Relaxed surfaces of V3Ni10Cu5Pb2 (Pmm2)

Miller indices refer to the conventional cell with roughly a = 3.5 Å, b = 3.5 Å, c = 21.2 Å. A slab's termination, or an adsorbate's site, needn't be the most stable one. Unless it was free, the lattice is the bulk crystal's, which may come from another functional.

A (001) slab (10 Cu, 20 Ni, 4 Pb and 6 V atoms), relaxed in r2SCAN with the first 20 atoms held:
40
Lattice="4.9454 0 0 -0.0452 4.9452 0 0 0 33.3492" pbc="T T F"
Ni 0 0 13.037
Ni 2.45 2.473 13.037
V 2.473 0 13.055
V -0.023 2.473 13.055
Ni 1.225 1.236 14.843
Ni 3.698 1.236 14.839
Ni 1.202 3.709 14.839
Ni 3.675 3.709 14.843
V 0 0 16.606
Ni 2.473 0 16.61
Ni -0.023 2.473 16.61
V 2.45 2.473 16.606
Ni 1.225 1.236 18.398
Ni 3.698 1.236 18.393
Ni 1.202 3.709 18.393
Ni 3.675 3.709 18.398
V 2.473 0 20.147
V -0.023 2.473 20.147
Ni 0 0 20.2
Ni 2.45 2.473 20.2
Pb 1.225 1.236 7.305
Pb 3.675 3.709 7.305
Cu 2.473 0 9.504
Cu -0.023 2.473 9.504
Cu 0 0 9.554
Cu 2.45 2.473 9.554
Ni 1.225 1.236 11.319
Ni 3.675 3.709 11.319
Ni 3.698 1.236 11.351
Ni 1.202 3.709 11.351
Cu 1.225 1.236 22.014
Ni 3.698 1.236 21.971
Ni 1.202 3.709 21.971
Cu 3.675 3.709 22.014
Cu 0 0 23.804
Cu 2.473 0 23.843
Cu -0.023 2.473 23.843
Cu 2.45 2.473 23.804
Pb 3.698 1.236 26.051
Pb 1.202 3.709 26.051

A (115) slab (30 Cu, 60 Ni, 12 Pb and 18 V atoms, net moment 0.3 μB), relaxed in r2SCAN with the first 44 atoms held:
120
Lattice="4.9454 0 0 -2.3597 24.791 0 0 0 27.2308" pbc="T T F"
Ni -0.023 17.374 11.378
V 2.45 17.371 11.376
Ni -1.27 15.226 11.569
Ni 1.202 15.222 11.566
Ni -0.045 13.043 11.739
V 2.427 13.059 11.748
Ni 1.18 10.945 11.958
Ni 3.653 10.959 11.966
Pb 3.63 6.204 12.083
Cu -0.068 8.747 12.12
Cu 2.405 8.794 12.147
Cu 2.36 0.044 12.818
Cu 4.832 0.081 12.839
Pb 3.607 2.631 12.88
Ni -1.248 22.627 12.974
Cu 1.225 22.677 13.003
V -0.023 20.44 13.142
Ni 2.45 20.485 13.168
Ni -1.27 18.307 13.341
Ni 1.202 18.303 13.339
V -0.045 16.138 13.519
Ni 2.427 16.141 13.521
Ni -1.293 13.989 13.71
Ni 1.18 13.993 13.712
V -0.068 11.826 13.892
Ni 2.405 11.81 13.882
Ni 1.157 9.726 14.11
Ni 3.63 9.712 14.102
Pb 1.135 4.971 14.226
Cu 2.382 7.514 14.263
Cu -0.09 7.561 14.29
Pb 1.112 1.398 15.024
Cu -0.023 23.639 14.982
Cu 2.45 23.602 14.961
Cu -1.27 21.444 15.146
Ni 1.202 21.394 15.117
V 2.427 19.207 15.285
Ni -0.045 19.252 15.311
Ni -1.293 17.07 15.482
Ni 1.18 17.074 15.484
Ni -0.068 14.908 15.664
V 2.405 14.905 15.663
Ni 1.157 12.756 15.853
Ni 3.63 12.76 15.855
Ni -1.236 17.729 7.41
Ni 1.213 17.729 7.41
Ni -0.014 15.616 7.455
V 2.457 15.601 7.556
Ni -1.237 13.531 7.65
Ni 1.187 13.526 7.661
Pb 3.672 8.915 7.778
Cu -0.023 11.38 7.822
Cu 2.442 11.409 7.877
Cu 2.497 2.431 8.591
Cu 0.01 2.453 8.569
Cu 3.742 0.318 8.699
Ni 1.263 0.282 8.801
Pb 3.627 4.976 8.762
V 0.064 22.863 8.894
Ni 2.547 22.93 8.895
Ni -1.241 20.772 9.064
Ni 1.279 20.774 9.053
Ni 2.466 18.658 9.217
V -0.004 18.641 9.283
V -0.028 14.332 9.539
Ni -1.259 16.472 9.466
Ni 1.22 16.472 9.468
Ni 2.446 14.281 9.6
Pb 1.182 7.513 9.789
Ni 1.188 12.216 9.813
Ni 3.68 12.208 9.823
Cu 2.422 10.021 9.986
Cu -0.045 10.056 9.993
Cu -0.044 1.254 10.707
Cu 2.43 1.279 10.713
Pb 1.162 3.867 10.694
Ni 1.257 23.839 10.826
V 2.469 21.669 10.927
Cu -1.209 23.88 10.885
Ni 0.001 21.685 11.026
Ni -1.252 19.524 11.219
Ni 1.23 19.531 11.22
Ni -0.088 10.581 16.022
V 2.384 10.586 16.09
Ni 1.138 8.491 16.244
Ni 3.617 8.507 16.258
Pb 3.567 3.729 16.421
Cu -0.109 6.3 16.401
Cu 2.373 6.332 16.393
Cu -0.044 22.337 17.11
Cu 2.425 22.382 17.118
Pb 3.552 0.068 17.321
Ni -1.295 20.133 17.252
Cu 1.171 20.186 17.273
Ni 2.409 18.017 17.442
V -0.074 17.929 17.501
Ni -1.321 15.838 17.592
Ni 1.149 15.837 17.592
V -0.095 13.637 17.846
Ni 2.381 13.693 17.775
Ni 1.141 11.481 18.013
Ni 3.615 11.479 18.013
V -0.095 9.372 18.139
Ni 2.376 9.357 18.195
Ni 1.124 7.286 18.338
Ni 3.591 7.269 18.329
Pb 1.089 2.671 18.371
Cu 2.339 5.155 18.55
Cu -0.11 5.177 18.56
Cu 2.388 21.019 19.21
Cu -0.08 21.027 19.261
Pb -1.266 23.53 19.323
Ni 1.11 18.853 19.368
V 2.34 16.682 19.515
Cu -1.328 18.909 19.497
Ni -0.119 16.753 19.573
Ni -1.31 14.569 19.712
Ni 1.097 14.572 19.709
Ni -0.099 12.483 19.879
V 2.372 12.46 19.852

A (111) slab (30 Cu, 60 Ni, 12 Pb and 18 V atoms, net moment 1.7 μB), relaxed in r2SCAN with the first 48 atoms held:
120
Lattice="4.9454 0 0 -2.4501 21.6302 0 0 0 28.8926" pbc="T T F"
Cu 2.45 6.834 11.582
Cu -0.023 6.876 11.587
Ni -1.248 19.425 11.787
Ni 1.225 19.43 11.787
Ni 1.202 1.326 12.193
Ni 3.675 1.331 12.193
Cu -0.023 13.982 12.405
Cu 2.45 14.036 12.411
Ni 1.202 4.869 12.6
Cu 3.675 4.926 12.607
V -0.023 17.512 12.811
Ni 2.45 17.493 12.809
Pb 1.202 8.952 13.07
Ni -0.023 21.043 13.217
V 2.45 21.04 13.217
Pb -1.27 11.633 13.379
V 2.427 2.927 13.622
Ni -0.045 2.979 13.628
Ni -1.27 15.654 13.842
Ni 1.202 15.67 13.843
Cu -0.045 6.551 14.039
Cu 2.427 6.593 14.043
Ni -1.27 19.147 14.243
Ni 1.202 19.143 14.243
Ni 1.18 1.048 14.65
Ni 3.653 1.043 14.649
Cu 2.427 13.7 14.861
Cu -0.045 13.753 14.867
Cu 1.18 4.643 15.063
Ni 3.653 4.586 15.057
Ni -0.045 17.211 15.265
V 2.427 17.229 15.267
Pb 3.653 8.669 15.527
V -0.045 20.757 15.673
Ni 2.427 20.761 15.674
Pb 1.18 11.35 15.835
V -0.068 2.645 16.078
Ni 2.405 2.697 16.084
Ni -1.293 15.387 16.3
Ni 1.18 15.371 16.298
Cu -0.068 6.311 16.5
Cu 2.405 6.269 16.495
Ni -1.293 18.86 16.699
Ni 1.18 18.864 16.7
Ni 1.157 0.76 17.106
Ni 3.63 0.766 17.106
Cu -0.068 13.417 17.317
Cu 2.405 13.471 17.324
Ni 1.253 1.927 7.423
Ni 3.709 1.92 7.419
Cu 0.02 14.81 7.449
Cu 2.49 14.874 7.46
Cu 3.831 5.366 7.681
Ni 1.397 5.246 7.8
V 0.003 18.123 7.99
Ni 2.47 18.074 7.966
Pb -1.215 12.457 8.211
Ni 2.464 -0.002 8.282
Pb 1.163 9.454 8.277
V 2.492 21.62 8.367
Ni 0.01 3.516 8.714
V 2.497 3.462 8.768
Ni -1.228 16.27 8.936
Ni 1.218 16.259 8.925
Cu 2.514 7.061 8.986
Cu 0.057 7.046 9.066
Ni -1.23 19.726 9.288
Ni 1.236 19.73 9.289
Ni 1.223 1.603 9.788
Ni 3.705 1.585 9.788
Cu -0.021 14.326 9.933
Cu 2.452 14.283 9.922
Ni 3.712 5.156 10.143
Cu 1.238 5.204 10.188
V 2.467 17.828 10.315
Pb 3.644 9.163 10.448
Ni 0.001 17.786 10.389
Pb 1.164 11.907 10.706
V -0.002 21.304 10.713
Ni 2.474 21.307 10.785
V -0.025 3.213 11.142
Ni 2.458 3.262 11.19
Ni -1.251 15.948 11.387
Ni 1.225 15.934 11.387
Ni 1.154 4.301 17.505
Cu 3.618 4.355 17.517
V -0.065 16.948 17.74
Ni 2.41 16.926 17.708
Ni -0.068 20.495 18.098
Pb 1.127 8.38 18.193
V 2.403 20.489 18.17
Pb 3.579 11.119 18.44
Ni -0.092 2.418 18.5
V 2.379 2.327 18.573
Ni -1.306 15.074 18.751
Ni 1.164 15.1 18.751
Cu -0.111 5.969 18.955
Cu 2.364 6.018 18.967
Ni -1.304 18.596 19.114
Ni 1.16 18.594 19.114
Ni 3.601 0.444 19.591
Ni 1.125 0.45 19.586
Cu -0.071 13.22 19.84
Cu 2.387 13.211 19.904
Cu 1.108 4.035 19.983
Ni 3.592 3.964 19.962
V 2.399 16.689 20.141
Ni -0.073 16.693 20.183
V -0.082 20.188 20.531
Pb 1.093 10.822 20.625
Ni 2.394 20.185 20.603
Pb 3.624 7.929 20.656
V -0.165 2.009 20.927
Ni 2.32 2.116 20.892
Ni 1.169 14.934 21.144
Ni -1.345 14.953 21.154
Cu 2.386 5.51 21.376
Cu -0.108 5.553 21.392
Ni -1.323 18.27 21.489
Ni 1.172 18.27 21.488

A (113) slab (30 Cu, 60 Ni, 12 Pb and 18 V atoms, net moment 2.9 μB), relaxed in r2SCAN with the first 44 atoms held:
120
Lattice="4.9454 0 0 -2.4049 22.7327 0 0 0 28.5837" pbc="T T F"
V 2.382 0.096 11.938
Ni 4.855 0.145 11.955
Ni -0.045 15.3 11.955
V 2.427 15.318 11.961
Ni -1.27 20.772 12.535
Ni 1.202 20.767 12.534
Ni -1.293 13.296 12.571
Ni 1.18 13.281 12.565
Pb 1.157 6.097 12.701
Cu -0.09 3.544 13.128
Cu 2.382 3.584 13.142
Cu -0.068 11.153 13.139
V -0.045 18.675 13.119
Ni 2.427 18.678 13.121
Cu 2.405 11.204 13.156
Pb 3.63 8.648 13.582
Ni 3.607 1.406 13.698
Cu 1.135 1.459 13.716
Ni -1.293 16.601 13.711
Ni 1.18 16.605 13.713
V -0.068 14.511 14.298
Ni 2.405 14.493 14.292
V 2.427 22.022 14.275
Ni -0.045 22.071 14.292
Ni -1.315 12.474 14.903
Ni 1.157 12.489 14.908
Ni -1.293 19.96 14.871
Ni 1.18 19.965 14.873
Pb 3.607 5.29 15.038
Cu 2.36 2.737 15.465
Cu -0.113 2.777 15.479
Cu 2.382 10.346 15.476
Cu -0.09 10.397 15.493
Ni -0.068 17.871 15.458
V 2.405 17.868 15.457
Pb 1.135 7.842 15.919
Ni 1.112 0.599 16.035
Ni -1.315 15.798 16.05
Ni 1.157 15.794 16.049
Cu 3.585 0.653 16.053
Ni -0.09 13.687 16.629
V 2.382 13.704 16.635
V -0.068 21.215 16.612
Ni 2.405 21.264 16.629
Ni -0.02 16.979 7.362
V 2.452 17.03 7.407
Ni -1.252 14.995 7.869
Ni 1.19 14.989 7.878
Ni -1.226 22.384 7.994
Ni 1.257 22.385 7.991
Pb 1.142 7.617 8.196
Cu -0.031 12.915 8.426
Ni 2.466 20.328 8.437
Cu 0.033 5.081 8.518
Cu 2.494 5.106 8.481
Cu 2.44 12.946 8.477
V -0.005 20.299 8.508
Pb 3.667 10.431 8.762
Cu 1.285 3.025 8.988
Ni -1.257 18.271 9.04
Ni 1.217 18.27 9.039
Ni 3.758 2.996 9.108
V -0.044 0.898 9.615
Ni 2.438 0.971 9.593
Ni 2.441 16.122 9.646
V -0.03 16.166 9.563
Ni -1.269 14.112 10.239
Ni 1.187 14.109 10.232
Ni -1.239 21.568 10.237
Ni 1.22 21.578 10.236
Pb 3.632 6.903 10.273
V 2.449 19.491 10.748
Cu -0.027 4.343 10.809
Cu 2.44 4.326 10.804
Cu -0.058 12.019 10.786
Cu 2.42 11.97 10.787
Ni -0.024 19.479 10.816
Pb 1.137 9.495 11.054
Ni 1.174 2.195 11.358
Cu 3.642 2.246 11.405
Ni -1.271 17.414 11.385
Ni 1.199 17.41 11.384
Ni 1.141 11.679 17.234
Ni 3.609 11.694 17.241
Ni -1.32 19.159 17.2
Ni 1.157 19.156 17.197
Pb 1.097 4.438 17.586
Cu -0.139 1.922 17.83
Cu 2.34 1.972 17.826
Cu -0.111 9.581 17.822
Cu 2.365 9.596 17.813
V -0.094 17.052 17.826
Ni 2.378 17.074 17.759
Pb 3.547 7.036 18.353
Ni -1.34 14.991 18.357
Ni 1.145 14.992 18.356
Ni 1.152 22.499 18.36
Cu -1.328 22.565 18.371
Ni -0.091 20.451 18.925
V -0.099 12.889 18.963
Ni 2.373 12.884 19.006
V 2.378 20.363 19.004
Ni 3.583 10.894 19.542
Ni -1.35 18.287 19.542
Ni 1.123 18.293 19.539
Ni 1.116 10.913 19.558
Pb 3.564 3.522 19.854
Cu 2.286 1.006 20.125
Cu -0.121 8.88 20.147
Ni -0.106 16.231 20.141
V 2.364 16.252 20.078
Cu 4.761 1.019 20.176
Cu 2.331 8.854 20.157
Pb 1.055 6.396 20.451
Ni -1.329 14.173 20.604
Ni 1.124 14.173 20.606
Ni -1.389 21.628 20.667
Cu 1.108 21.709 20.78
V -0.171 19.509 21.182
Ni 2.316 19.629 21.19

A (115) slab (30 Cu, 60 Ni, 12 Pb and 18 V atoms, net moment 0.1 μB), relaxed in r2SCAN with the first 44 atoms held:
120
Lattice="4.9454 0 0 -2.3597 24.791 0 0 0 27.2486" pbc="T T F"
V -0.023 1.814 11.37
Ni 2.45 1.86 11.396
Ni -1.157 24.468 11.566
Ni 1.315 24.472 11.569
Ni 0.068 22.306 11.749
V 2.541 22.303 11.747
Ni -1.18 20.158 11.939
Ni 1.293 20.154 11.937
Ni 0.045 17.976 12.11
V 2.518 17.992 12.119
Ni -1.202 15.891 12.337
Ni 1.27 15.878 12.329
Pb 3.72 11.136 12.454
Cu 0.023 13.679 12.491
Cu 2.495 13.726 12.518
Cu -0.023 5.013 13.21
Cu 2.45 4.976 13.189
Ni 1.202 2.769 13.345
Pb 3.698 7.564 13.251
Cu 3.675 2.818 13.373
Ni -0.045 0.627 13.539
V 2.427 0.581 13.513
Ni -1.18 23.239 13.712
Ni 1.293 23.235 13.71
V 0.045 21.07 13.89
Ni 2.518 21.073 13.892
Ni -1.202 18.921 14.08
Ni 1.27 18.925 14.083
Ni 2.495 16.743 14.253
V 0.023 16.759 14.262
Ni -1.225 14.645 14.473
Ni 1.248 14.658 14.48
Pb 1.225 9.903 14.597
Cu 2.473 12.446 14.634
Cu 0 12.493 14.661
Cu -0.045 3.743 15.332
Cu 2.427 3.78 15.353
Pb 1.202 6.331 15.394
Ni 3.653 1.535 15.488
Cu 1.18 1.585 15.517
V 2.518 24.139 15.656
Ni 0.045 24.185 15.682
Ni -1.202 22.002 15.853
Ni 1.27 22.006 15.855
Ni 1.254 2.131 7.418
Ni 3.716 2.133 7.423
Ni 2.466 0.012 7.466
V 2.583 24.771 7.542
Ni -1.105 22.676 7.687
Ni 1.291 22.674 7.687
Ni 0.083 20.509 7.812
V 2.553 20.542 7.918
Ni -1.151 18.446 8.014
Ni 1.286 18.439 8.025
Pb -1.175 13.831 8.156
Cu 0.066 16.306 8.193
Cu 2.532 16.322 8.25
Cu 0.095 7.389 8.925
Cu 2.58 7.358 8.949
Cu 3.83 5.25 9.024
Ni 1.356 5.196 9.134
V 2.501 3.048 9.241
Ni 0.034 3.123 9.239
Pb 3.704 9.914 9.155
Ni 1.222 0.916 9.474
Ni 3.706 0.904 9.472
Ni 2.561 23.52 9.622
V 0.088 23.561 9.556
Ni -1.159 21.397 9.818
Ni 1.308 21.399 9.82
V 0.064 19.268 9.894
Ni 2.538 19.225 9.955
Pb 1.277 12.448 10.161
Ni -1.178 17.143 10.194
Ni 1.282 17.15 10.184
Cu 0.045 14.994 10.364
Cu 2.513 14.953 10.358
Cu 0.038 6.18 11.056
Cu 2.515 6.195 11.06
Pb 1.247 8.785 11.057
Ni 3.713 3.985 11.199
Cu 1.236 4.026 11.253
Ni 0.02 19.84 16.016
V 2.494 19.806 16.077
Ni -1.217 17.693 16.212
Ni 1.249 17.69 16.212
Ni 0.008 15.527 16.403
V 2.479 15.519 16.465
Ni -1.237 13.44 16.617
Ni 1.234 13.423 16.605
Pb 3.663 8.667 16.791
Cu -0.012 11.24 16.779
Cu 2.468 11.266 16.765
Cu -0.07 2.519 17.489
Cu 2.405 2.479 17.484
Ni 1.155 0.273 17.619
Cu 3.616 0.326 17.641
Pb 3.646 4.995 17.696
V 0.021 22.833 17.849
Ni 2.5 22.946 17.788
Ni -1.236 20.707 17.99
Ni 1.237 20.702 17.99
V 0.004 18.589 18.137
Ni 2.48 18.568 18.19
Ni -1.262 16.417 18.333
Ni 1.267 16.421 18.33
V 0.001 14.296 18.463
Ni 2.472 14.313 18.564
Pb 1.195 7.616 18.732
Ni 1.222 12.227 18.712
Ni 3.684 12.211 18.701
Cu -0.015 10.119 18.939
Cu 2.435 10.098 18.924
Cu 2.364 1.16 19.63
Cu 4.832 1.157 19.578
Pb 1.177 3.662 19.707
Ni 1.202 23.773 19.72
V 2.419 21.596 19.833
Cu -1.247 23.832 19.848
Ni -0.04 21.711 19.861

A (113) slab (30 Cu, 60 Ni, 12 Pb and 18 V atoms, net moment 0.2 μB), relaxed in r2SCAN with the first 45 atoms held:
120
Lattice="4.9454 0 0 -2.4049 22.7327 0 0 0 28.4529" pbc="T T F"
Ni -1.27 14.088 11.819
Ni 1.202 14.103 11.824
Ni -1.248 21.574 11.787
Ni 1.225 21.578 11.789
Pb 3.653 6.904 11.955
Cu -0.068 4.391 12.395
Cu 2.405 4.351 12.381
Cu -0.045 12.011 12.41
Cu 2.427 11.96 12.392
Ni -0.023 19.485 12.374
V 2.45 19.481 12.373
Pb 1.18 9.455 12.835
Ni 1.157 2.212 12.951
Cu 3.63 2.266 12.969
Ni -1.27 17.412 12.966
Ni 1.202 17.407 12.965
V 2.382 0.096 13.528
Ni 4.855 0.145 13.545
Ni -0.045 15.3 13.545
V 2.427 15.318 13.551
Ni -1.27 20.772 14.126
Ni 1.202 20.767 14.124
Ni -1.293 13.296 14.161
Ni 1.18 13.281 14.156
Pb 1.157 6.097 14.292
Cu -0.09 3.544 14.718
Cu 2.382 3.584 14.732
Cu -0.068 11.153 14.729
Cu 2.405 11.204 14.747
V -0.045 18.675 14.71
Ni 2.427 18.678 14.711
Pb 3.63 8.648 15.173
Ni 3.607 1.406 15.288
Cu 1.135 1.459 15.307
Ni -1.293 16.601 15.302
Ni 1.18 16.605 15.303
V -0.068 14.511 15.888
Ni 2.405 14.493 15.882
V 2.427 22.022 15.865
Ni -0.045 22.071 15.882
Ni -1.315 12.474 16.493
Ni 1.157 12.489 16.498
Ni -1.293 19.96 16.462
Ni 1.18 19.965 16.463
Pb 3.607 5.29 16.629
Pb 3.65 8.398 7.454
Cu 0.054 5.911 7.742
Cu 0.005 13.948 7.734
Cu 2.48 13.874 7.709
Cu 2.536 5.887 7.773
Ni 0.006 21.051 7.782
V 2.482 21.076 7.806
Pb 1.238 11.424 7.942
Cu 3.787 3.845 8.281
Ni -1.207 19.032 8.335
Ni 1.204 19.028 8.333
Ni 1.311 3.826 8.39
Ni -0.015 16.929 8.842
V 2.461 1.672 8.856
Ni 0.005 1.755 8.886
V 2.464 16.994 8.948
Ni -1.223 22.398 9.435
Ni 1.256 22.395 9.429
Pb 1.188 7.726 9.527
Ni -1.272 14.95 9.475
Ni 1.229 14.961 9.488
Cu -0.038 12.812 10.022
Cu 2.432 12.849 10.046
V -0.001 20.307 9.993
Cu 0.002 5.153 10.076
Cu 2.474 5.18 10.078
Ni 2.468 20.272 10.074
Pb 3.632 10.334 10.265
Ni 3.662 3.006 10.603
Ni -1.25 18.195 10.647
Ni 1.218 18.195 10.647
Cu 1.2 3.056 10.657
V -0.07 0.904 11.134
Ni 2.408 0.95 11.222
V -0.024 16.142 11.168
Ni 2.455 16.11 11.211
Ni -0.072 17.862 17.028
Cu 2.361 2.744 17.075
Cu -0.113 2.793 17.076
Cu 2.368 10.339 17.055
Cu -0.098 10.381 17.084
V 2.4 17.846 17.071
Ni 1.112 0.577 17.616
Cu 3.577 0.646 17.627
Pb 1.087 7.826 17.626
Ni -1.323 15.8 17.619
Ni 1.158 15.797 17.618
Ni -0.087 13.724 18.221
Ni 2.404 21.269 18.186
V 2.381 13.727 18.286
V -0.077 21.195 18.27
Ni -1.328 19.139 18.747
Ni 1.151 19.136 18.744
Ni 1.135 11.661 18.808
Ni 3.613 11.688 18.812
Pb 1.129 4.37 19.043
V -0.097 17.041 19.339
Cu -0.155 1.82 19.376
Cu 2.318 1.846 19.42
Cu 2.376 9.584 19.437
Ni 2.377 17.022 19.427
Cu -0.117 9.548 19.497
Pb 3.521 7.039 19.676
Ni 1.096 22.445 19.93
Ni -1.351 14.984 19.965
Ni 1.157 14.989 19.964
Cu -1.331 22.527 20.043
V -0.1 12.933 20.449
Ni -0.128 20.4 20.537
V 2.334 20.361 20.468
Ni 2.372 12.965 20.558
Ni -1.331 18.313 20.995
Ni 1.112 18.314 20.992
Ni 1.107 10.988 21.074
Ni 3.611 10.975 21.063

A (111) slab (30 Cu, 60 Ni, 12 Pb and 18 V atoms, net moment 1.4 μB), relaxed in r2SCAN with the first 50 atoms held:
120
Lattice="4.9454 0 0 -2.4501 21.6302 0 0 0 29.0988" pbc="T T F"
V 2.427 2.927 11.571
Ni -0.045 2.979 11.577
Ni -1.27 15.654 11.791
Ni 1.202 15.67 11.793
Cu -0.045 6.551 11.988
Cu 2.427 6.593 11.993
Ni -1.27 19.147 12.193
Ni 1.202 19.143 12.193
Ni 1.18 1.048 12.6
Ni 3.653 1.043 12.599
Cu 2.427 13.7 12.811
Cu -0.045 13.753 12.817
Cu 1.18 4.643 13.013
Ni 3.653 4.586 13.007
Ni -0.045 17.211 13.215
V 2.427 17.229 13.217
Pb 3.653 8.669 13.477
V -0.045 20.757 13.623
Ni 2.427 20.761 13.623
Pb 1.18 11.35 13.785
V -0.068 2.645 14.028
Ni 2.405 2.697 14.034
Ni -1.293 15.387 14.25
Ni 1.18 15.371 14.248
Cu -0.068 6.311 14.45
Cu 2.405 6.269 14.445
Ni -1.293 18.86 14.649
Ni 1.18 18.864 14.65
Ni 1.157 0.76 15.055
Ni 3.63 0.766 15.056
Cu -0.068 13.417 15.267
Cu 2.405 13.471 15.274
Ni 1.157 4.304 15.463
Cu 3.63 4.36 15.47
V -0.068 16.946 15.673
Ni 2.405 16.928 15.671
Pb 1.157 8.386 15.933
Ni -0.068 20.478 16.08
V 2.405 20.474 16.079
Pb 3.63 11.068 16.241
Ni -0.09 2.414 16.49
V 2.382 2.362 16.484
Ni -1.315 15.089 16.704
Ni 1.157 15.104 16.706
Cu -0.09 5.986 16.901
Cu 2.382 6.028 16.906
Ni -1.315 18.582 17.106
Ni 1.157 18.577 17.106
Ni 1.135 0.483 17.512
Ni 3.607 0.478 17.512
Ni -1.237 19.745 7.4
Ni 1.215 19.74 7.4
Ni 1.221 1.609 7.794
Ni 3.693 1.62 7.798
Cu 2.471 14.537 7.846
Cu -0.004 14.598 7.855
Cu 1.339 5.069 8.084
Ni 3.847 4.949 8.201
Ni -0.022 17.816 8.276
V 2.456 17.846 8.374
Pb 1.228 12.189 8.612
Ni 2.461 21.368 8.646
Pb 3.612 9.167 8.692
V -0.007 21.351 8.758
Ni 2.458 3.206 9.108
V 0.002 3.168 9.165
Ni -1.269 15.99 9.317
Ni 1.216 16.002 9.326
Cu 0.02 6.767 9.388
Cu 2.508 6.753 9.47
Ni -1.261 19.442 9.764
Ni 1.221 19.441 9.765
Ni 1.205 1.305 10.196
Ni 3.676 1.32 10.193
Cu -0.042 14.008 10.327
Cu 2.43 14.056 10.333
Ni 1.218 4.861 10.545
Cu 3.685 4.912 10.589
V -0.027 17.515 10.724
Ni 2.453 17.492 10.774
Pb 1.146 8.874 10.853
Pb 3.608 11.628 11.101
V 2.449 21.043 11.146
Ni -0.022 21.038 11.192
Cu 2.367 13.127 17.719
Cu -0.098 13.176 17.738
Ni 3.602 4.02 17.91
Cu 1.122 4.073 17.922
Ni -0.087 16.648 18.116
V 2.382 16.686 18.177
Ni 2.382 20.204 18.497
Pb 3.577 8.096 18.594
V -0.093 20.183 18.582
Pb 1.088 10.802 18.834
Ni 2.357 2.134 18.907
V -0.118 2.045 18.98
Ni -1.332 14.822 19.153
Ni 1.137 14.796 19.153
Cu -0.13 5.739 19.373
Cu 2.339 5.691 19.361
Ni -1.335 18.286 19.587
Ni 1.139 18.289 19.586
Ni 1.101 0.172 19.989
Ni 3.575 0.179 19.981
Cu 2.379 12.906 20.213
Cu -0.112 12.884 20.276
Ni 1.098 3.689 20.367
Cu 3.559 3.761 20.384
V -0.1 16.402 20.503
Ni 2.374 16.428 20.59
Ni -0.105 19.915 20.92
V 2.364 19.899 20.897
Pb 3.538 10.511 21.035
Pb 1.129 7.645 21.066
V 2.282 1.746 21.326
Ni -0.178 1.845 21.299
Ni -1.33 14.607 21.505
Ni 1.109 14.623 21.512
Cu -0.109 5.228 21.785
Cu 2.342 5.27 21.8
